Relaxed point defects in Bi4Te3S3 (R3m)

Each is one defect in a periodic cell, named by the atoms that it adds and removes. Nearby atoms may have rearranged, and its site needn't be the most stable one. Unless it was free, the lattice is the bulk crystal's, which may come from another functional.

Si in place of one Bi atom (Bi27S21SiTe21, charge -1), loosely relaxed in r2SCAN+rVV10:
70
Lattice="-8.3935 -7.269 0 2.0984 -10.9034 0 0 -2.423 19.8775" pbc="T T T"
Bi -4.374 -14.623 0.038
Bi -2.109 -10.991 0.003
Bi -6.243 -10.903 0.008
Bi -0.019 -7.214 0.031
Bi -2.197 -3.601 0.036
Si 1.599 -11.166 0.492
S -7.053 -6.511 0.86
S -2.148 -13.36 1.346
S -4.093 -9.754 1.338
S -2.119 -5.988 1.317
S -6.325 -13.324 1.389
S 0.067 -9.941 1.409
S -0.197 -2.199 1.399
Te -6.237 -15.743 4.351
Te -4.14 -12.109 4.369
Te 0.026 -12.117 4.393
Te -6.242 -8.461 4.35
Te -2.045 -8.472 4.357
Te -4.161 -4.846 4.35
Te 0.047 -4.824 4.36
Bi -6.267 -18.155 6.167
Bi -4.168 -14.526 6.171
Bi -6.259 -10.883 6.164
Bi -2.07 -10.888 6.183
Bi -4.169 -7.254 6.172
Bi 0.034 -7.253 6.169
Bi -2.07 -3.616 6.178
S 0.026 -2.405 7.947
S -4.168 -16.939 7.952
S -6.259 -13.309 7.953
S -2.066 -13.306 7.963
S -4.175 -9.674 7.962
S 0.034 -9.671 7.959
S -2.064 -6.053 7.955
Bi -6.261 -15.726 9.702
Bi -4.167 -12.096 9.7
Bi 0.03 -12.097 9.704
Bi -6.257 -8.458 9.686
Bi -2.071 -8.464 9.689
Bi -4.164 -4.826 9.694
Bi 0.032 -4.821 9.678
Te -6.273 -18.149 11.522
Te -4.175 -14.52 11.519
Te -6.287 -10.862 11.496
Te -2.09 -10.884 11.521
Te -4.183 -7.242 11.512
Te -0.005 -7.239 11.502
Te -2.075 -3.62 11.511
Te -6.287 -13.278 14.529
Te -1.999 -13.37 14.575
Te -0.024 -9.655 14.602
Te -4.12 -16.977 14.705
Te -4.193 -9.657 14.668
Te -2.09 -6.06 14.688
Te 0.042 -2.403 14.677
Bi -6.344 -15.741 16.427
Bi -2.104 -15.74 16.407
Bi -4.217 -12.14 16.367
Bi 0.008 -12.036 16.417
Bi -2.145 -8.478 16.486
Bi 0.097 -4.834 16.451
Bi -6.333 -8.518 16.586
S -6.344 -17.981 18.05
S -6.134 -11.054 18.063
S -2.191 -10.863 18.243
S 0.05 -7.352 18.249
S -4.235 -7.287 18.192
S -4.339 -14.604 18.294
S 0.611 -14.147 18.487
Bi -4.22 -9.762 19.841

Si in place of one Bi atom (Bi27S21SiTe21, charge +1), relaxed in r2SCAN+rVV10:
70
Lattice="-8.3935 -7.269 0 2.0984 -10.9034 0 0 -2.423 19.8775" pbc="T T T"
Bi -4.16 -7.392 0.009
Bi -4.491 -14.619 0.055
Bi -2.031 -11.014 0.094
Bi -6.178 -10.896 0.079
Bi -0.027 -7.102 0.08
Bi -2.183 -3.576 0.102
Si 1.569 -11.179 0.543
S -7.107 -6.506 0.867
S -2.118 -13.331 1.393
S -4.06 -9.787 1.421
S -2.109 -5.911 1.41
S -6.366 -13.313 1.487
S 0.038 -9.961 1.474
S -0.214 -2.203 1.458
Te -6.248 -15.752 4.345
Te -6.268 -8.469 4.344
Te -4.147 -12.103 4.357
Te 0.02 -12.119 4.387
Te -2.049 -8.477 4.352
Te -4.172 -4.83 4.353
Te 0.033 -4.818 4.355
Bi -6.269 -10.883 6.146
Bi -4.175 -7.255 6.134
Bi 0.037 -7.251 6.141
Bi -6.273 -18.156 6.158
Bi -4.182 -14.525 6.157
Bi -2.076 -10.887 6.175
Bi -2.079 -3.62 6.17
S -4.164 -16.944 7.938
S -6.262 -13.315 7.937
S 0.038 -9.669 7.949
S -2.063 -6.08 7.943
S 0.014 -2.415 7.935
S -2.067 -13.305 7.955
S -4.185 -9.671 7.958
Bi 0.041 -4.832 9.647
Bi -6.254 -15.733 9.678
Bi -4.164 -12.098 9.672
Bi 0.031 -12.096 9.683
Bi -6.258 -8.464 9.656
Bi -2.063 -8.467 9.664
Bi -4.151 -4.834 9.667
Te -6.272 -18.146 11.503
Te -4.166 -14.521 11.488
Te -6.287 -10.877 11.474
Te -2.09 -10.894 11.497
Te -4.179 -7.255 11.472
Te 0.016 -7.245 11.481
Te -2.06 -3.624 11.467
Te -2.018 -13.374 14.516
Te -6.259 -13.249 14.494
Te -4.214 -9.664 14.648
Te -0.034 -9.679 14.572
Te -2.036 -6.044 14.632
Te 0.026 -2.397 14.629
Te -4.14 -16.999 14.701
Bi -2.066 -15.755 16.34
Bi 0.008 -12.092 16.313
Bi -6.349 -15.73 16.439
Bi -4.224 -12.118 16.356
Bi 0.122 -4.821 16.371
Bi -2.132 -8.48 16.453
Bi -6.29 -8.497 16.561
S -6.347 -17.917 18.096
S -6.073 -11.071 18.117
S -4.279 -7.352 18.235
S -2.214 -10.767 18.297
S 0.056 -7.344 18.28
S -4.376 -14.668 18.355
S 0.61 -14.164 18.541

Si in place of one Bi atom (Bi27S21SiTe21, atomic moments summing to 0.6 μB), loosely relaxed in r2SCAN+rVV10:
70
Lattice="-8.3935 -7.269 0 2.0984 -10.9034 0 0 -2.423 19.8775" pbc="T T T"
Bi -4.412 -14.608 0.026
Bi -2.084 -11 0.043
Bi -6.228 -10.899 0.037
Bi -0.009 -7.182 0.045
Bi -2.194 -3.602 0.06
Si 1.59 -11.171 0.499
S -7.063 -6.505 0.831
S -2.118 -5.966 1.346
S -2.15 -13.363 1.361
S -6.335 -13.315 1.422
S 0.065 -9.94 1.424
S -4.083 -9.772 1.378
S -0.2 -2.197 1.419
Te -6.242 -8.458 4.348
Te -6.235 -15.745 4.352
Te -4.141 -12.11 4.374
Te 0.026 -12.118 4.398
Te -2.042 -8.469 4.359
Te -4.164 -4.846 4.358
Te 0.047 -4.821 4.362
Bi -6.265 -18.155 6.17
Bi -4.17 -14.525 6.176
Bi -6.259 -10.88 6.166
Bi -2.07 -10.886 6.185
Bi -4.168 -7.255 6.173
Bi 0.037 -7.251 6.172
Bi -2.07 -3.616 6.183
S -4.169 -16.94 7.955
S -6.259 -13.307 7.957
S -2.065 -13.303 7.966
S -4.174 -9.672 7.967
S 0.034 -9.673 7.963
S -2.063 -6.057 7.959
S 0.028 -2.404 7.952
Bi -6.261 -15.728 9.697
Bi -4.165 -12.093 9.695
Bi 0.03 -12.097 9.703
Bi -6.257 -8.455 9.682
Bi -2.068 -8.463 9.687
Bi -4.161 -4.826 9.69
Bi 0.034 -4.822 9.676
Te -6.274 -18.147 11.515
Te -4.175 -14.518 11.508
Te -6.285 -10.859 11.486
Te -2.09 -10.884 11.514
Te -4.181 -7.242 11.502
Te 0 -7.238 11.497
Te -2.072 -3.621 11.503
Te -2.002 -13.381 14.546
Te -6.277 -13.265 14.507
Te -0.032 -9.665 14.577
Te 0.03 -2.403 14.645
Te -4.135 -16.994 14.688
Te -4.206 -9.658 14.66
Te -2.068 -6.055 14.653
Bi -2.101 -15.753 16.372
Bi -6.355 -15.735 16.41
Bi -4.214 -12.139 16.355
Bi 0.008 -12.058 16.381
Bi 0.106 -4.832 16.415
Bi -2.134 -8.474 16.467
Bi -6.329 -8.514 16.572
S -6.365 -17.947 18.063
S -6.112 -11.065 18.08
S -4.251 -7.313 18.21
S -4.347 -14.624 18.307
S -2.197 -10.841 18.265
S 0.057 -7.334 18.258
S 0.59 -14.171 18.501
Bi -4.201 -9.797 19.858

Si in place of one Bi atom (Bi27S21SiTe21, charge +1), loosely relaxed in HSE06:
70
Lattice="-8.3935 -7.269 0 2.0984 -10.9034 0 0 -2.423 19.8775" pbc="T T T"
Bi -6.112 -10.921 0.035
Bi -0.044 -7.029 0.042
Bi -2.005 -11.035 0.072
Bi -2.171 -3.53 0.076
Si 1.529 -11.18 0.5
S -7.141 -6.508 0.765
S -2.1 -13.333 1.342
S -6.356 -13.307 1.438
S -0.003 -9.98 1.439
S -4.042 -9.815 1.366
S -2.089 -5.875 1.351
S -0.253 -2.2 1.421
Te -6.254 -15.752 4.429
Te -4.141 -12.111 4.432
Te -6.254 -8.47 4.422
Te -2.049 -8.472 4.439
Te -4.162 -4.835 4.437
Te 0.046 -4.827 4.434
Te 0.03 -12.115 4.45
Bi -6.271 -18.162 6.205
Bi -4.179 -14.527 6.207
Bi -6.262 -10.889 6.196
Bi -2.072 -10.894 6.214
Bi -4.176 -7.256 6.198
Bi 0.032 -7.253 6.205
Bi -2.07 -3.612 6.213
S -4.176 -16.943 7.967
S -6.263 -13.315 7.968
S -2.068 -13.306 7.977
S -4.178 -9.672 7.984
S 0.032 -9.678 7.976
S -2.068 -6.065 7.978
S 0.023 -2.411 7.963
Bi -6.262 -15.735 9.687
Bi -4.165 -12.092 9.684
Bi 0.029 -12.102 9.696
Bi -6.258 -8.464 9.673
Bi -2.063 -8.464 9.677
Bi -4.163 -4.83 9.677
Bi 0.036 -4.827 9.665
Te -6.277 -18.148 11.486
Te -4.18 -14.519 11.473
Te -6.287 -10.868 11.46
Te -2.093 -10.891 11.481
Te -4.183 -7.247 11.458
Te 0.011 -7.241 11.469
Te -2.073 -3.628 11.453
Te -2.002 -13.401 14.517
Te -6.256 -13.222 14.491
Te -0.053 -9.687 14.575
Te -2.022 -6.042 14.647
Te 0.035 -2.394 14.622
Te -4.138 -17.019 14.689
Te -4.203 -9.651 14.668
Bi -2.078 -15.774 16.305
Bi -4.218 -12.115 16.328
Bi 0.004 -12.103 16.275
Bi 0.13 -4.798 16.34
Bi -6.362 -15.731 16.403
Bi -2.129 -8.476 16.449
Bi -6.274 -8.485 16.549
S -6.352 -17.886 18.052
S -6.03 -11.078 18.092
S -4.297 -7.385 18.204
S 0.087 -7.352 18.236
S -4.403 -14.691 18.318
S -2.206 -10.751 18.267
S 0.57 -14.178 18.505
Bi -4.133 -9.828 19.823
Bi -4.537 -17.063 19.873

Si in place of one Bi atom (Bi27S21SiTe21, atomic moments summing to 0.6 μB), loosely relaxed in HSE06:
70
Lattice="-8.3935 -7.269 0 2.0984 -10.9034 0 0 -2.423 19.8775" pbc="T T T"
Bi -4.462 -14.625 0
Bi -2.06 -11.017 0.031
Bi -6.186 -10.927 0.001
Bi -0.04 -7.124 0.024
Bi -2.203 -3.577 0.045
Si 1.541 -11.186 0.482
S -7.126 -6.526 0.793
S -2.135 -13.351 1.315
S -4.062 -9.797 1.325
S -2.112 -5.922 1.306
S -6.348 -13.329 1.383
S 0.008 -9.977 1.403
S -0.259 -2.205 1.391
Te -6.245 -15.743 4.424
Te -4.142 -12.102 4.43
Te 0.032 -12.11 4.446
Te -6.252 -8.469 4.42
Te -2.046 -8.472 4.434
Te -4.154 -4.831 4.432
Te 0.046 -4.828 4.427
Bi -6.27 -18.157 6.202
Bi -4.174 -14.523 6.206
Bi -6.264 -10.886 6.199
Bi -2.067 -10.89 6.217
Bi -4.173 -7.253 6.195
Bi 0.036 -7.251 6.201
Bi -2.066 -3.611 6.213
S -4.168 -16.94 7.964
S -6.258 -13.312 7.966
S -2.064 -13.305 7.979
S -4.176 -9.67 7.98
S 0.037 -9.669 7.974
S -2.062 -6.062 7.972
S 0.023 -2.41 7.962
Bi -6.255 -15.727 9.695
Bi -4.162 -12.092 9.69
Bi 0.035 -12.097 9.696
Bi -6.256 -8.461 9.678
Bi -2.062 -8.461 9.684
Bi -4.157 -4.827 9.687
Bi 0.038 -4.824 9.672
Te -6.274 -18.142 11.482
Te -4.171 -14.515 11.48
Te -6.284 -10.867 11.466
Te -2.088 -10.887 11.481
Te -4.183 -7.249 11.465
Te 0.013 -7.238 11.471
Te -2.068 -3.618 11.464
Te -6.289 -13.233 14.51
Te -1.987 -13.386 14.576
Te -0.053 -9.663 14.601
Te -4.125 -17.004 14.724
Te -4.207 -9.653 14.689
Te -2.059 -6.058 14.697
Te 0.035 -2.399 14.692
Bi -4.24 -12.13 16.348
Bi -2.09 -15.768 16.361
Bi -6.36 -15.746 16.419
Bi 0.007 -12.063 16.351
Bi 0.119 -4.827 16.405
Bi -2.148 -8.479 16.472
Bi -6.296 -8.506 16.578
S -6.35 -17.913 18.043
S -6.085 -11.066 18.063
S 0.077 -7.369 18.247
S -4.262 -7.345 18.199
S -4.394 -14.659 18.319
S -2.223 -10.802 18.261
S 0.598 -14.155 18.48
Bi -4.169 -9.822 19.814

Si in place of one Bi atom (Bi27S21SiTe21, charge -1), relaxed in HSE06:
70
Lattice="-8.3935 -7.269 0 2.0984 -10.9034 0 0 -2.423 19.8775" pbc="T T T"
Bi -4.388 -14.615 0.006
Bi -0.025 -7.192 0.005
Bi -2.202 -3.596 0.026
Si 1.58 -11.17 0.467
S -7.075 -6.519 0.815
S -2.151 -13.362 1.296
S -6.323 -13.329 1.333
S -4.084 -9.759 1.286
S -2.125 -5.973 1.264
S 0.048 -9.952 1.377
S -0.223 -2.195 1.371
Te -6.243 -15.739 4.412
Te -4.149 -12.103 4.418
Te 0.033 -12.109 4.432
Te -6.251 -8.466 4.412
Te -2.05 -8.47 4.422
Te -4.157 -4.838 4.416
Te 0.043 -4.83 4.42
Bi -6.271 -18.156 6.191
Bi -4.172 -14.524 6.194
Bi -6.263 -10.888 6.188
Bi -2.069 -10.893 6.203
Bi -4.172 -7.254 6.193
Bi 0.032 -7.255 6.194
Bi -2.068 -3.612 6.202
S 0.024 -2.409 7.948
S -4.168 -16.941 7.952
S -6.26 -13.312 7.954
S -2.067 -13.307 7.966
S -4.174 -9.675 7.964
S 0.034 -9.671 7.959
S -2.062 -6.055 7.958
Bi -6.258 -15.726 9.686
Bi -4.166 -12.095 9.687
Bi 0.032 -12.098 9.688
Bi -6.256 -8.463 9.674
Bi -2.063 -8.459 9.678
Bi -4.163 -4.828 9.681
Bi 0.036 -4.824 9.668
Te -6.275 -18.147 11.478
Te -4.174 -14.517 11.48
Te -6.285 -10.872 11.466
Te -2.086 -10.883 11.475
Te -4.182 -7.25 11.469
Te 0.015 -7.239 11.469
Te -2.075 -3.621 11.465
Te -1.981 -13.366 14.623
Te -6.299 -13.258 14.552
Te -0.042 -9.645 14.635
Te -4.117 -16.998 14.742
Te -4.195 -9.644 14.714
Te -2.087 -6.061 14.734
Te 0.045 -2.402 14.732
Bi -2.11 -15.758 16.395
Bi -6.344 -15.744 16.437
Bi -4.226 -12.132 16.373
Bi 0.018 -12.025 16.418
Bi -2.153 -8.477 16.503
Bi 0.119 -4.835 16.457
Bi -6.317 -8.518 16.604
S -6.337 -17.959 18.035
S -6.116 -11.059 18.052
S -2.19 -10.853 18.241
S -4.233 -7.293 18.198
S -4.348 -14.604 18.292
S 0.066 -7.363 18.252
S 0.61 -14.149 18.473
Bi -6.222 -13.338 19.849
Bi -4.2 -9.778 19.798
Bi -2.105 -13.417 19.873
